Relaxed surfaces of MnCu2 (P4/nmm)

Miller indices refer to the conventional cell with roughly a = 2.9 Å, c = 8.7 Å. A slab's termination, or an adsorbate's site, needn't be the most stable one. Unless it was free, the lattice is the bulk crystal's, which may come from another functional.

A (001) slab (8 Cu and 4 Mn atoms, net moment 0.2 μB), relaxed in r2SCAN with the first 4 atoms held:
12
Lattice="3.0444 0 0 0 3.0444 0 0 0 29.1642" pbc="T T F"
Mn 0.761 0.761 12.553
Cu 2.283 2.283 13.944
Cu 0.761 0.761 15.22
Cu 2.283 2.283 16.512
Cu 0.761 0.761 7.247
Cu 2.283 2.283 8.425
Cu 0.761 0.761 9.727
Mn 2.283 2.283 11.109
Cu 0.761 0.761 17.793
Mn 2.283 2.283 19.185
Mn 0.761 0.761 20.678
Cu 2.283 2.283 22.007

A (001) slab (8 Cu and 4 Mn atoms, net moment 0.2 μB), relaxed in r2SCAN:
12
Lattice="3.0444 0 0 0 3.0444 0 0 0 29.1488" pbc="T T F"
Cu 2.283 2.283 7.209
Cu 0.761 0.761 8.375
Mn 2.283 2.283 9.778
Mn 0.761 0.761 11.253
Cu 2.283 2.283 12.654
Cu 0.761 0.761 13.926
Cu 2.283 2.283 15.223
Cu 0.761 0.761 16.495
Mn 2.283 2.283 17.896
Mn 0.761 0.761 19.371
Cu 2.283 2.283 20.774
Cu 0.761 0.761 21.94
